Relaxed structures from a DFT study of the aqueous equilibrium [Fe(H2O)6]³⁺ + I⁻ ⇌ [FeI(H2O)5]²⁺ + H2O

They can include metastable forms and fragments. Learned potentials proposed many of the starting structures.

A dissolved species (1 Fe, 10 H, 1 I and 5 O atoms, charge +2, sextet), relaxed in B3LYP-D4 in a continuum of water:
17
pbc="F F F"
Fe 0.535 -0.184 0.056
I 3.05 -0.691 0.464
O 0.877 1.588 -0.964
O 0.214 0.878 1.826
O -0.18 -1.889 0.988
O 0.405 -1.198 -1.763
O -1.553 0.208 -0.303
H 0.096 2.14 -1.146
H 1.592 2.193 -0.703
H 0.059 1.834 1.725
H -0.5 0.543 2.396
H 0.256 -2.27 1.77
H -1.138 -1.914 1.16
H 0.363 -0.643 -2.561
H -0.322 -1.842 -1.837
H -1.924 0.996 0.128
H -1.831 0.252 -1.234

A dissolved species (1 Fe, 10 H, 1 I and 5 O atoms, charge +2, sextet), relaxed in B3LYP-D4 in a continuum of water:
17
pbc="F F F"
Fe -0.473 -0.225 -0.224
I -2.756 -1.152 -1.045
O -0.477 1.492 -1.407
O 1.433 0.532 0.446
O 0.676 -1.151 -1.675
O -1.277 0.836 1.368
O -0.048 -1.796 1.081
H 0.468 -2.047 -1.991
H 0.294 1.604 -1.992
H -2.138 1.284 1.299
H -0.208 -1.621 2.025
H 1.726 0.263 1.333
H 1.638 -1.124 -1.524
H 0.845 -2.179 1.02
H -0.584 2.334 -0.931
H -0.676 1.455 1.819
H 1.559 1.495 0.399

A dissolved species (1 Fe, 10 H, 1 I and 5 O atoms, charge +2, sextet), relaxed in B3LYP-D4 in a continuum of water:
17
pbc="F F F"
Fe -0.097 0.441 -0.357
I -0.167 2.433 -2.022
O -1.597 -0.663 -1.258
O 1.395 1.255 0.831
O -0.073 -1.204 1.034
O -1.528 1.202 0.96
O 1.328 -0.687 -1.383
H 1.073 -1.601 -1.6
H -1.689 -1.581 -0.945
H 1.805 0.657 1.482
H 0.738 -1.74 1.068
H -2.285 0.618 1.144
H 2.207 -0.738 -0.966
H 2.114 1.79 0.453
H -0.304 -1.002 1.957
H -1.724 -0.68 -2.222
H -1.195 1.5 1.825

A dissolved species (1 Fe, 10 H, 1 I and 5 O atoms, charge +2, sextet), relaxed in B3LYP-D4 in a continuum of water:
17
pbc="F F F"
Fe 0.023 -0.559 -0.059
I 0.518 -3.098 -0.28
O 1.046 -0.355 1.732
O -1.765 -0.762 0.996
O 1.695 0.09 -1.13
O -1.109 -0.406 -1.786
O -0.39 1.542 0.136
H 1.825 -0.895 1.948
H 1.243 0.553 2.023
H -1.737 -0.513 1.937
H -2.537 -0.309 0.614
H 1.515 0.719 -1.851
H 2.411 0.481 -0.598
H -1.292 0.496 -2.101
H -0.927 -0.949 -2.572
H -0.89 1.823 0.922
H 0.371 2.143 0.068

A dissolved species (1 Fe, 10 H, 1 I and 5 O atoms, charge +2, sextet), relaxed in B3LYP-D4 in a continuum of water:
17
pbc="F F F"
Fe 0.264 0.275 -0.431
I 1.147 1.467 -2.564
O 0.828 1.751 0.904
O -0.397 -1.417 -1.433
O -1.666 1.065 -0.501
O -0.432 -0.703 1.36
O 2.04 -0.727 0.014
H 0.796 2.699 0.687
H 0.473 1.656 1.806
H -0.947 -2.035 -0.919
H -0.792 -1.364 -2.32
H -1.957 1.562 0.284
H -2.375 0.428 -0.702
H -1.391 -0.836 1.441
H -0.016 -1.552 1.587
H 2.399 -0.578 0.906
H 2.026 -1.692 -0.119

A dissolved species (1 Fe, 10 H, 1 I and 5 O atoms, charge +2, sextet), relaxed in B3LYP-D4 in a continuum of water:
17
pbc="F F F"
Fe -0.344 -0.255 -0.374
I -1.655 -1.641 -2.139
O 0.709 -1.86 0.45
O 1.251 0.185 -1.618
O 0.708 0.907 1.105
O -1.759 -0.449 1.126
O -1.194 1.588 -0.866
H -0.587 2.259 -1.225
H 0.856 1.845 0.898
H -2.271 -1.267 1.244
H 1.658 -1.901 0.234
H 1.56 -0.427 -2.308
H -1.702 2.025 -0.16
H 1.564 0.555 1.403
H -1.481 -0.158 2.012
H 0.642 -1.963 1.416
H 2.046 0.559 -1.198

A dissolved species (1 Fe, 10 H, 1 I and 5 O atoms, charge +2, sextet), relaxed in B3LYP-D4 in a continuum of water:
17
pbc="F F F"
Fe 0.519 -0.201 0.049
I 3.042 -0.709 0.409
O 0.846 1.587 -0.957
O 0.223 0.862 1.823
O -0.189 -1.891 1.019
O 0.392 -1.236 -1.756
O -1.569 0.177 -0.306
H 0.058 2.131 -1.131
H 1.552 2.2 -0.688
H 0.078 1.82 1.729
H -0.488 0.532 2.402
H 0.22 -2.211 1.842
H -1.152 -1.925 1.155
H 0.748 -0.781 -2.539
H -0.484 -1.574 -2.011
H -1.955 0.917 0.192
H -1.84 0.302 -1.231

A dissolved species (1 Fe, 10 H, 1 I and 5 O atoms, charge +2, sextet), relaxed in B3LYP-D4 in a continuum of water:
17
pbc="F F F"
Fe 0.536 -0.179 0.054
I 3.056 -0.671 0.453
O 0.866 1.588 -0.978
O 0.217 0.876 1.828
O -0.165 -1.887 0.991
O 0.4 -1.202 -1.76
O -1.555 0.207 -0.296
H 0.085 2.145 -1.146
H 1.593 2.19 -0.745
H 0.116 1.84 1.739
H -0.528 0.57 2.374
H 0.265 -2.249 1.784
H -1.125 -1.922 1.151
H 0.291 -0.653 -2.556
H -0.285 -1.892 -1.807
H -1.929 0.991 0.14
H -1.838 0.252 -1.225

A dissolved species with 12 outer waters (1 Fe, 34 H, 1 I and 17 O atoms, charge +2, sextet), relaxed in B3LYP-D4 in a continuum of water:
53
pbc="F F F"
Fe 1.211 -0.498 -0.852
I 3.855 -0.116 -0.832
O 0.847 1.347 -1.79
O 0.902 0.34 0.951
O 1.223 -2.333 0.066
O 1.276 -1.522 -2.639
O -0.971 -0.675 -1.012
H -0.051 1.68 -1.521
H 1.472 2.101 -1.563
H 1.016 1.312 1.14
H 0.256 -0.053 1.612
H 1.842 -2.443 0.856
H 0.327 -2.623 0.37
H 1.034 -0.952 -3.412
H 0.664 -2.314 -2.676
H -1.371 0.207 -0.804
H -1.297 -0.879 -1.93
O 1.33 -1.676 4.219
H 0.546 -1.297 3.754
H 1.744 -0.926 4.671
O 1.105 2.944 1.464
H 1.536 3.177 2.301
H 0.142 3.148 1.582
O -1.374 -2.653 0.803
H -1.527 -2.003 0.079
H -1.997 -3.383 0.669
O -1.607 1.94 -0.842
H -2.323 2.289 -1.394
H -1.652 2.425 0.022
O -2.574 1.234 3.315
H -2.544 1.474 4.255
H -3.505 1.016 3.143
O -1.828 -1.153 -3.536
H -2.718 -0.858 -3.778
H -1.198 -0.573 -4.02
O 2.239 3.437 -0.994
H 1.919 3.379 -0.062
H 3.202 3.337 -0.941
O -0.744 -0.75 2.681
H -1.458 -0.119 2.929
H -1.156 -1.476 2.16
O -1.592 3.144 1.593
H -2.056 3.987 1.713
H -1.982 2.519 2.252
O -0.507 -3.494 -2.85
H -0.801 -3.789 -1.973
H -1.183 -2.843 -3.139
O 0.34 0.346 -4.358
H 0.721 0.705 -5.174
H 0.549 0.982 -3.642
O 2.793 -2.657 2.144
H 3.608 -2.139 2.063
H 2.318 -2.275 2.928
